Relaxed crystal structures

NH4MnAs3S6 (R3), relaxed in r2SCAN:
{"group": "R3", "cell": {"a": 9.263, "c": 11.115}, "sites": [["N", "3a", 0, 0, 0], ["H", "3a", 0, 0, 0.0922], ["H", "9b", 0.0488, 0.1214, 0.9707], ["Mn", "3a", 0, 0, 0.3808], ["As", "9b", 0.15, 0.4415, 0.3287], ["S", "9b", 0.0454, 0.8109, 0.549], ["S", "9b", 0.1305, 0.4157, 0.9283]]}

KMn2AsTe (I4mm), relaxed in r2SCAN:
{"group": "I4mm", "cell": {"a": 4.265, "c": 14.669}, "sites": [["K", "2a", 0, 0, 0.9757], ["Mn", "4b", 0, 0.5, 0.2517], ["As", "2a", 0, 0, 0.3455], ["Te", "2a", 0, 0, 0.6321]]}

NaMn2AsTe (I4mm), relaxed in r2SCAN:
{"group": "I4mm", "cell": {"a": 4.179, "c": 14.252}, "sites": [["Na", "2a", 0, 0, 0.9513], ["Mn", "4b", 0, 0.5, 0.2488], ["As", "2a", 0, 0, 0.3497], ["Te", "2a", 0, 0, 0.6246]]}

Mn2InAsTe (I4mm), relaxed in r2SCAN:
{"group": "I4mm", "cell": {"a": 4.198, "c": 14.893}, "sites": [["In", "2a", 0, 0, 0.9513], ["Mn", "4b", 0, 0.5, 0.2521], ["As", "2a", 0, 0, 0.3495], ["Te", "2a", 0, 0, 0.6357]]}

Mn2TlAsTe (I4mm), relaxed in r2SCAN:
{"group": "I4mm", "cell": {"a": 4.228, "c": 14.767}, "sites": [["Tl", "2a", 0, 0, 0.9513], ["Mn", "4b", 0, 0.5, 0.2417], ["As", "2a", 0, 0, 0.3377], ["Te", "2a", 0, 0, 0.6242]]}

Mn2TlAsTe (Cmcm), relaxed in r2SCAN:
{"group": "Cmcm", "cell": {"a": 6.115, "b": 14.329, "c": 6.003}, "sites": [["Mn", "8e", 0.2311, 0, 0], ["As", "4c", 0, 0.1021, 0.25], ["Te", "4c", 0, 0.3865, 0.25], ["Tl", "4c", 0, 0.7503, 0.25]]}

Mn2TlAsTe (P4mm), relaxed in r2SCAN:
{"group": "P4mm", "cell": {"a": 4.237, "c": 8.356}, "sites": [["Mn", "2c", 0.5, 0, 0], ["As", "1a", 0, 0, 0.1714], ["Te", "1b", 0.5, 0.5, 0.7957], ["Tl", "1b", 0.5, 0.5, 0.3548]]}

Mn2TlAsTe (P4/mmm), relaxed in r2SCAN:
{"group": "P4/mmm", "cell": {"a": 4.256, "c": 14.451}, "sites": [["Tl", "1a", 0, 0, 0], ["Tl", "1d", 0.5, 0.5, 0.5], ["As", "2h", 0.5, 0.5, 0.1384], ["Mn", "4i", 0, 0.5, 0.2324], ["Te", "2g", 0, 0, 0.3555]]}
